Relaxed surfaces of CdIn2Ag2S5 (I-42d)

Miller indices refer to the conventional cell with roughly a = 5.9 Å, c = 57.0 Å. A slab's termination, or an adsorbate's site, needn't be the most stable one. Unless it was free, the lattice is the bulk crystal's, which may come from another functional.

A (110) slab (24 Ag, 12 Cd, 24 In and 60 S atoms), relaxed in r2SCAN:
120
Lattice="8.3349 0 0 -4.1674 28.5152 0 0 0 24.9385" pbc="T T F"
S 2.032 21.595 6.749
S 2.052 9.927 6.77
S 6.204 4.272 6.856
S -2.03 27.174 6.856
S -2.072 15.718 7.102
S 2.175 15.764 7.106
S 6.273 9.813 7.313
S -2.029 21.482 7.32
S 2.07 4.248 7.416
S 2.09 27.09 7.37
In 0.099 10.858 7.725
In 4.271 5.225 7.827
Ag 4.019 10.939 7.81
Ag 0.043 16.834 7.795
In 4.235 16.805 7.758
In 0.127 22.538 7.791
Ag 4.025 22.527 7.809
Cd -4.026 28.186 7.775
Cd -0.094 28.26 7.844
Ag -0.211 5.343 7.922
Ag 2.049 20.393 8.94
Ag 2.06 8.785 8.993
Ag 6.265 3.179 9.121
Cd 2.09 14.277 9.131
Ag -2.103 26.013 9.071
S 0.048 12.773 9.248
Cd -2.011 14.26 9.16
S 4.099 18.752 9.225
S 4.102 7.155 9.334
In -2.11 20.038 9.314
In 6.189 8.492 9.397
S 4.198 12.854 9.423
S 0.023 18.76 9.423
S -0.02 24.397 9.378
In 2.102 25.699 9.4
S -0.064 1.513 9.464
S 4.149 1.605 9.525
In 1.998 2.867 9.455
S 4.204 24.385 9.492
S -0.004 7.225 9.554
S 2.181 9.958 11.35
S 2.014 15.745 11.267
S -2.016 15.792 11.264
Ag 4.148 17.164 11.267
S 2.185 21.443 11.348
S 6.199 9.98 11.401
Ag 0.03 11.351 11.418
In 0.018 17.218 11.382
S -2.124 21.437 11.378
Ag 0.03 22.818 11.415
S 2.035 4.293 11.504
S 6.316 4.326 11.479
Ag 4.159 5.717 11.471
In 4.185 11.432 11.462
In 4.204 22.894 11.488
S -2.078 27.128 11.456
S 2.047 27.108 11.462
Cd 4.162 0.1 11.594
Cd 8.305 0.054 11.581
In 0.025 5.751 11.565
Cd -2.089 14.357 13.344
Cd 2.054 14.311 13.357
S 4.119 18.551 13.435
In 2.109 20.008 13.373
In 2.121 8.636 13.451
Ag 6.281 8.56 13.524
S -0.036 12.851 13.477
S 4.173 12.87 13.483
S 0.065 18.584 13.46
Ag -2.092 19.975 13.467
S -0.052 24.238 13.537
Ag 2.113 25.608 13.52
In -2.067 25.69 13.476
In 6.269 2.96 13.557
S 0.101 7.185 13.59
S 4.127 7.179 13.561
S 4.265 24.216 13.589
S -0.07 1.487 13.671
S 4.235 1.535 13.674
Ag 2.064 2.906 13.672
S 2.12 10.128 15.446
S -2.102 15.863 15.413
S 2.079 21.483 15.385
S 6.274 4.502 15.516
In 0.018 11.441 15.538
S 2.02 15.77 15.474
In 4.082 17.125 15.484
In -0.062 22.75 15.542
S -2.054 27.112 15.516
In 4.141 5.781 15.624
S 6.231 10.139 15.561
S -2.149 21.413 15.604
S 2.015 4.494 15.713
S 2.132 27.031 15.691
Cd 0.006 0.019 15.807
Cd 4.24 0.003 15.779
Ag 0.014 17.437 15.818
Ag 4.148 11.755 15.867
Ag 4.143 23.042 15.945
Ag -0.035 6.136 15.998
Ag 1.873 19.6 17.016
Ag 6.295 2.576 17.144
Ag 1.942 8.269 17.129
In 6.378 8.281 17.147
Cd 6.157 14.002 17.095
In -1.98 19.483 17.111
Ag -2.232 25.197 17.129
In 2.151 2.547 17.18
Cd 2.226 13.928 17.164
In 2.183 25.116 17.213
S 4.154 18.506 17.523
S 4.222 7.224 17.618
S 0.006 12.832 17.568
S 0.022 24.07 17.625
S 0.091 1.506 17.833
S 4.179 1.461 17.836
S 4.221 12.916 18.082
S -0.047 18.53 18.082
S -0.052 7.338 18.189
S 4.136 24.184 18.168

A (105) slab (16 Ag, 8 Cd, 16 In and 40 S atoms), relaxed in r2SCAN with the first 30 atoms held:
80
Lattice="5.8936 0 0 -2.9468 32.0969 0 0 0 24.2153" pbc="T T F"
Ag 0 10.107 10.438
Ag 0 22.936 10.433
Ag 2.947 3.75 10.47
Ag 2.947 16.579 10.465
Cd 2.947 29.391 10.451
S 1.417 1.799 11.103
S 4.364 8.162 11.109
S -1.558 21.029 11.106
S 1.431 27.43 11.062
S 1.431 14.628 11.15
Ag 0 6.211 11.742
Ag 2.947 25.479 11.747
Cd 2.947 12.667 11.76
Ag 0 19.123 11.779
Ag 0 31.951 11.774
S 1.505 10.672 12.436
S 4.42 4.265 12.49
S -1.458 17.138 12.476
S 1.458 23.516 12.454
S -1.505 29.995 12.469
In 0 2.353 13.065
In 2.947 8.754 13.056
In 0 15.226 13.083
In 2.947 21.627 13.074
Cd 0 28.039 13.069
S 4.477 0.432 13.748
S 1.53 6.824 13.7
S 4.463 13.304 13.713
S 1.558 19.676 13.724
S -1.431 26.049 13.735
S 1.558 13.463 7.143
S 1.534 0.804 7.21
S 1.457 26.309 7.241
S 4.482 7.088 7.313
S -1.366 20.035 7.339
In 2.526 11.691 8.307
Cd -0.352 31.05 8.313
S 4.373 3.115 8.439
S 1.419 9.536 8.378
S 4.344 16.022 8.409
In -0.454 18.122 8.437
S 1.45 22.437 8.389
In 2.553 24.585 8.447
S -1.516 28.836 8.442
In -0.428 5.243 8.454
Cd 0.024 14.165 8.94
In 0.056 1.284 9.014
In -0.021 27.027 9.033
In 2.927 7.737 9.055
In 2.906 20.577 9.053
S 1.557 5.744 9.794
S 4.437 12.113 9.804
S 1.535 18.602 9.807
S -1.365 24.993 9.81
S 1.594 31.44 9.843
In 3.001 4.893 14.449
Cd 0.098 11.396 14.406
In 3.033 17.757 14.448
In -0.002 24.101 14.377
In 3.065 30.686 14.447
S 1.553 2.895 14.974
S 4.522 9.304 14.969
S 1.548 15.766 14.992
S -1.367 22.104 14.994
S 1.605 28.662 14.981
Ag -0.302 6.876 15.312
Ag 2.611 13.451 15.341
Ag -0.281 19.726 15.34
Cd 2.6 26.409 15.318
Ag 2.645 0.558 15.377
Ag -0.143 4.103 16.101
Cd 2.893 10.59 16.108
Ag -0.135 16.966 16.136
Ag 2.821 23.32 16.074
Ag -0.103 29.82 16.121
S 1.086 24.849 16.502
S 3.966 5.568 16.601
S 3.967 18.414 16.618
S -1.888 31.25 16.634
S 1.122 12.002 16.678

A (1 0 10) slab (40 Ag, 20 Cd, 40 In and 100 S atoms), relaxed in r2SCAN with the first 40 atoms held:
200
Lattice="5.8936 0 0 0 82.0121 0 0 0 22.7147" pbc="T T F"
Ag 0 3.675 11.336
S 4.389 5.752 11.302
Ag 0 20.07 11.328
S 4.436 22.173 11.301
In 0 24.179 11.336
S 4.42 38.612 11.298
S 4.477 42.647 11.33
In 0 44.682 11.336
S 4.405 55.011 11.335
Ag 0 65.185 11.336
S 4.378 67.253 11.31
Ag 0 81.579 11.328
S 4.364 1.619 11.351
Cd 0 7.797 11.357
S 4.463 9.895 11.362
In 0 11.918 11.378
S 4.436 13.924 11.414
Ag 0 16.027 11.387
S 4.335 18.048 11.357
S 4.463 26.202 11.353
Cd 0 28.3 11.357
S 4.389 30.345 11.413
Ag 0 32.421 11.379
S 4.364 34.478 11.364
Ag 0 36.53 11.387
In 0 40.608 11.364
S 4.451 46.697 11.361
Cd 0 48.803 11.357
S 4.378 50.856 11.405
Ag 0 52.924 11.379
In 0 56.998 11.351
S 4.505 59.055 11.357
In 0 61.111 11.364
S 4.405 63.098 11.38
Cd 0 69.306 11.357
S 4.451 71.412 11.354
In 0 73.427 11.378
S 4.477 75.462 11.385
In 0 77.501 11.351
S 4.42 79.497 11.416
S 4.363 26.334 6.796
S 4.34 42.828 6.823
S 4.315 59.199 6.838
S 4.453 46.816 6.938
S 4.344 75.623 6.93
S 4.207 9.958 7.033
S 4.507 14.085 6.98
S 4.55 63.2 6.955
S 4.257 71.518 7.024
S 4.513 79.668 6.991
S 4.257 5.85 7.097
S 4.224 22.306 7.13
S 4.38 30.331 7.228
S 4.359 34.482 7.246
S 4.242 38.711 7.156
S 4.415 50.862 7.184
S 4.237 55.021 7.202
S 4.381 1.608 7.338
S 4.385 67.22 7.298
S 4.44 18.077 7.357
Ag 5.447 7.967 7.738
Cd 5.495 11.898 7.687
In 5.482 28.196 7.702
In 5.482 44.663 7.695
In 5.482 61.061 7.686
Ag 5.408 69.508 7.734
Cd 5.466 73.529 7.698
Ag 5.454 3.881 7.779
Ag 5.457 20.352 7.818
Ag 5.494 24.359 7.751
Ag 5.426 36.664 7.816
Ag 5.404 40.783 7.793
In 5.521 48.791 7.782
Cd 5.523 53.041 7.818
Ag 5.392 57.193 7.771
In 5.447 77.569 7.75
In 5.555 15.995 7.93
Cd 5.541 32.421 7.859
In 5.537 81.647 8.046
In 5.418 65.169 8.138
Ag 3.209 42.555 9.037
Ag 3.19 13.915 9.14
Ag 3.285 26.175 9.064
Ag 3.234 59.07 9.099
Ag 3.137 63.072 9.1
Cd 2.995 71.443 9.149
In 3.038 5.861 9.166
Cd 2.977 9.888 9.191
In 3.01 22.257 9.212
In 2.983 34.569 9.24
In 2.953 38.612 9.162
Ag 3.133 46.663 9.156
Ag 3.122 75.518 9.174
Ag 3.19 79.518 9.206
S 1.531 3.798 9.281
S 1.494 7.795 9.321
In 2.92 18.172 9.303
S 1.553 20.199 9.304
S 1.502 24.252 9.348
S 1.469 28.217 9.253
Cd 2.906 30.316 9.331
S 1.433 44.715 9.287
S 1.527 48.768 9.281
Cd 2.94 50.899 9.29
In 2.944 55.118 9.268
S 1.421 61.113 9.305
S 1.659 65.181 9.345
In 2.904 67.363 9.265
S 1.49 69.353 9.307
S 1.427 77.556 9.286
S 1.665 81.611 9.336
In 2.927 1.826 9.351
S 1.457 11.991 9.362
S 1.615 16.03 9.364
S 1.591 32.501 9.382
S 1.53 36.58 9.353
S 1.492 40.675 9.394
S 1.568 53.009 9.355
S 1.482 57.113 9.35
S 1.46 73.5 9.372
S 1.591 3.596 13.332
S 1.46 44.609 13.343
S 1.492 77.434 13.32
Cd 2.906 5.781 13.384
S 1.502 11.845 13.366
S 1.553 15.898 13.41
In 2.92 17.925 13.412
S 1.615 20.067 13.351
S 1.457 24.105 13.353
S 1.494 28.302 13.393
S 1.531 32.299 13.433
In 2.927 34.27 13.363
S 1.665 36.498 13.378
S 1.427 40.553 13.428
S 1.49 48.756 13.408
In 2.904 50.746 13.45
S 1.659 52.929 13.369
S 1.421 56.996 13.41
S 1.482 60.996 13.365
In 2.944 62.991 13.447
S 1.568 65.1 13.359
Cd 2.94 67.21 13.424
S 1.527 69.341 13.434
S 1.433 73.394 13.428
S 1.53 81.529 13.362
In 2.983 1.528 13.475
S 1.469 7.88 13.462
In 3.01 13.84 13.502
Cd 2.977 26.209 13.524
In 3.038 30.236 13.549
Ag 3.19 38.591 13.509
Ag 3.122 42.591 13.541
Ag 3.19 22.182 13.574
Cd 2.995 46.666 13.565
Ag 3.137 55.037 13.615
Ag 3.234 59.039 13.615
Ag 3.133 71.446 13.559
In 2.953 79.497 13.553
Ag 3.285 9.922 13.651
Ag 3.209 75.554 13.677
In 5.418 52.94 14.576
In 5.537 36.462 14.668
In 5.555 20.102 14.784
Cd 5.541 3.676 14.856
Ag 5.457 15.745 14.896
Ag 5.454 32.215 14.936
Ag 5.392 60.916 14.943
Cd 5.523 65.068 14.897
In 5.521 69.318 14.933
Ag 5.404 77.326 14.922
Ag 5.426 81.445 14.898
In 5.482 7.901 15.012
Ag 5.494 11.738 14.964
Cd 5.495 24.199 15.028
Ag 5.447 28.13 14.977
In 5.447 40.54 14.964
Cd 5.466 44.58 15.017
Ag 5.408 48.601 14.981
In 5.482 57.048 15.028
In 5.482 73.446 15.019
S 4.44 18.02 15.357
S 4.381 34.489 15.377
S 4.385 50.889 15.416
S 4.359 1.615 15.469
S 4.38 5.766 15.486
S 4.237 63.088 15.513
S 4.415 67.247 15.53
S 4.224 13.791 15.585
S 4.257 30.246 15.618
S 4.242 79.398 15.558
S 4.507 22.012 15.734
S 4.207 26.139 15.681
S 4.513 38.441 15.723
S 4.257 46.591 15.691
S 4.344 42.486 15.784
S 4.55 54.909 15.759
S 4.453 71.293 15.777
S 4.363 9.763 15.919
S 4.315 58.91 15.877
S 4.34 75.281 15.892

A (107) slab (24 Ag, 12 Cd, 24 In and 60 S atoms), relaxed in r2SCAN with the first 48 atoms held:
120
Lattice="5.8936 0 0 -2.9468 35.1941 0 0 0 28.5783" pbc="T T F"
S 1.417 21.663 11.492
Cd 0 9.286 11.613
S -1.489 32.128 11.701
Ag 2.947 19.639 11.828
S 4.463 7.22 11.975
Ag 0 30.082 12.108
In 0 5.225 12.312
S 1.473 17.604 12.279
S -1.516 28.05 12.495
S 4.436 3.244 12.628
In 2.947 15.627 12.563
Cd 0 26.02 12.807
Ag 0 1.178 13.022
S 1.53 13.626 12.953
S -1.442 23.947 13.178
In 2.947 11.621 13.302
S 1.389 34.387 13.404
In 0 21.959 13.506
S 1.505 9.632 13.63
Ag 2.947 32.401 13.786
S -1.417 19.954 13.855
Cd 2.947 7.559 14.001
In 0 17.952 14.245
S 1.489 30.335 14.18
S 1.431 5.529 14.312
S 4.42 15.976 14.529
In 2.947 28.354 14.496
Ag 2.947 3.497 14.699
S 1.516 26.359 14.833
Ag 0 13.941 14.98
S 1.458 1.451 15.107
Cd 2.947 24.293 15.195
S 4.364 11.916 15.315
In 0 34.686 15.439
S 1.442 22.269 15.497
Ag 0 9.894 15.69
S -1.389 32.659 15.791
Ag 2.947 20.231 15.893
S 4.389 7.856 16.086
In 0 30.633 16.144
S 1.417 18.208 16.268
Cd 0 5.832 16.388
S -1.489 28.674 16.476
Ag 2.947 16.184 16.603
S 4.463 3.766 16.75
Ag 0 26.627 16.883
In 0 1.771 17.087
S 1.473 14.149 17.054
S 4.645 10.864 7.363
S 4.43 6.635 7.507
S 1.62 20.956 7.625
S -1.776 31.238 7.593
In -0.476 8.728 8.014
S 1.623 16.87 7.951
Ag -0.063 32.74 8.218
S 4.107 2.588 8.418
S -1.502 27.227 8.385
S 1.248 12.944 8.544
In 2.619 18.98 8.528
Cd -0.397 29.469 8.641
Ag 5.385 4.743 8.723
S -1.494 23.226 8.808
Cd 2.837 10.965 9.042
In 2.57 14.824 9.022
In -0.369 25.279 9.274
In 0.033 21.337 9.424
S 1.608 33.916 9.409
Ag -0.1 1.389 9.545
S 1.461 8.867 9.585
Ag 3.181 6.883 9.659
In 2.947 31.858 9.699
S -1.286 19.258 9.898
Ag 0.218 17.12 10.062
S 1.567 29.769 10.116
S 1.458 4.958 10.324
Cd 2.904 27.664 10.437
In 3.042 3.064 10.529
S 4.391 15.287 10.565
Ag 0.19 13.055 10.816
S 1.504 25.562 10.776
Ag 3.178 23.457 11.022
S 1.651 0.969 11.11
S 4.316 11.286 11.284
In 0.012 34.124 11.358
S -1.523 24.627 17.249
In 2.994 12.218 17.356
S 1.538 34.916 17.409
Cd 0.031 22.623 17.62
S 1.614 10.176 17.659
S -1.344 20.511 17.878
Ag -2.623 33.03 18.014
In 3.036 8.189 18.185
S 1.403 30.994 18.177
S 1.449 6.186 18.448
In 0.037 18.443 18.364
S 4.488 16.47 18.609
Ag 3.076 29.096 18.702
Cd 3.046 4.281 18.821
S 1.653 26.942 18.822
S 1.568 2.027 19.032
Ag -0.326 34.796 19.026
In 0.083 14.486 19.125
Ag -0.201 9.944 19.237
S 4.558 12.416 19.289
In 2.943 24.773 19.303
Cd 2.634 20.719 19.422
S 1.443 22.915 19.697
In -0.462 31.229 19.74
Ag -0.518 6.27 20.04
Ag 2.548 16.558 20.185
In -0.333 27.074 20.186
Cd -0.012 3.227 20.34
S 4.166 8.433 20.297
S 1.402 18.843 20.334
S -1.624 33.202 20.322
Ag 2.9 13.566 20.536
S -1.348 29.219 20.787
S 4.048 4.39 21.145
S -1.491 25.275 21.193
S 1.1 14.865 21.298
